Relaxed structures: LaOCl on phosphorene

In the stack, the two sheets are strained by up to about 3% to share a cell.

The stack (Cl20La20O20P40), relaxed in r2SCAN+rVV10:
100
Lattice="11.0687 0 0 -2.8234 13.9726 0 0 0 24.9123" pbc="T T F"
P 10.887 0.389 7.01
P 8.758 1.012 7.007
P 2.856 1.783 7.001
P 0.727 2.411 7.004
P 5.892 3.18 7.005
P 3.762 3.806 7.011
P 8.933 4.577 7.016
P 6.804 5.2 7.007
P 0.905 5.975 6.999
P -1.227 6.6 6.983
P 3.939 7.374 6.981
P 1.807 8.001 7.004
P 6.976 8.773 7.009
P 4.849 9.396 7.019
P -1.049 10.165 7.018
P 7.892 10.791 7.001
P 1.989 11.562 6.997
P -0.143 12.189 6.986
P 5.024 12.963 6.995
P 2.893 13.587 7.009
P 4.301 6.609 9.049
P 5.349 0.385 9.085
P 3.216 1.009 9.073
P 8.384 1.781 9.083
P 6.258 2.411 9.08
P 0.366 3.179 9.081
P 9.304 3.804 9.093
P 3.4 4.584 9.082
P 1.266 5.21 9.077
P 6.428 5.978 9.074
P 9.474 7.362 9.054
P 7.349 7.994 9.076
P 1.449 8.766 9.085
P -0.687 9.387 9.093
P 4.48 10.173 9.093
P 2.35 10.8 9.077
P 7.524 11.565 9.07
P 5.399 12.194 9.066
P -0.5 12.954 9.056
P -2.632 13.585 9.08
Cl 4.461 1.568 12.481
Cl 9.993 1.571 12.477
Cl 1.677 4.355 12.486
Cl 7.211 4.355 12.48
Cl -1.096 7.16 12.499
Cl 4.439 7.156 12.498
Cl 1.649 9.95 12.49
Cl 7.184 9.951 12.483
Cl -1.136 12.748 12.492
Cl 4.399 12.744 12.488
La 1.685 1.569 13.928
La 7.224 1.568 13.929
La 4.447 4.361 13.928
La 9.974 4.361 13.929
La 1.665 7.158 13.931
La 7.199 7.157 13.932
La -1.116 9.951 13.929
La 4.426 9.951 13.928
La 1.645 12.745 13.931
La 7.175 12.748 13.931
O 0.309 0.171 15.215
O 3.077 0.17 15.207
O 5.844 0.17 15.215
O 8.611 0.17 15.21
O 0.298 2.964 15.209
O 3.066 2.964 15.212
O 5.833 2.964 15.21
O 8.6 2.964 15.215
O 0.287 5.758 15.213
O 3.055 5.758 15.208
O 5.822 5.758 15.214
O 8.588 5.758 15.21
O 0.276 8.554 15.211
O 3.043 8.554 15.213
O 5.811 8.554 15.212
O 8.577 8.554 15.215
O 0.264 11.348 15.212
O 3.033 11.347 15.21
O 5.799 11.348 15.215
O 8.566 11.349 15.21
La 4.455 1.568 16.493
La 9.989 1.568 16.495
La 1.676 4.363 16.491
La 7.209 4.361 16.495
La -1.102 7.154 16.494
La 4.431 7.156 16.494
La 1.654 9.951 16.494
La 7.189 9.952 16.494
La -1.124 12.745 16.492
La 4.409 12.745 16.495
Cl 1.687 1.566 17.952
Cl 7.221 1.566 17.952
Cl 4.442 4.361 17.952
Cl 9.977 4.361 17.952
Cl 1.664 7.155 17.952
Cl 7.198 7.155 17.952
Cl -1.114 9.95 17.952
Cl 4.419 9.95 17.952
Cl 1.641 12.744 17.952
Cl 7.176 12.744 17.952
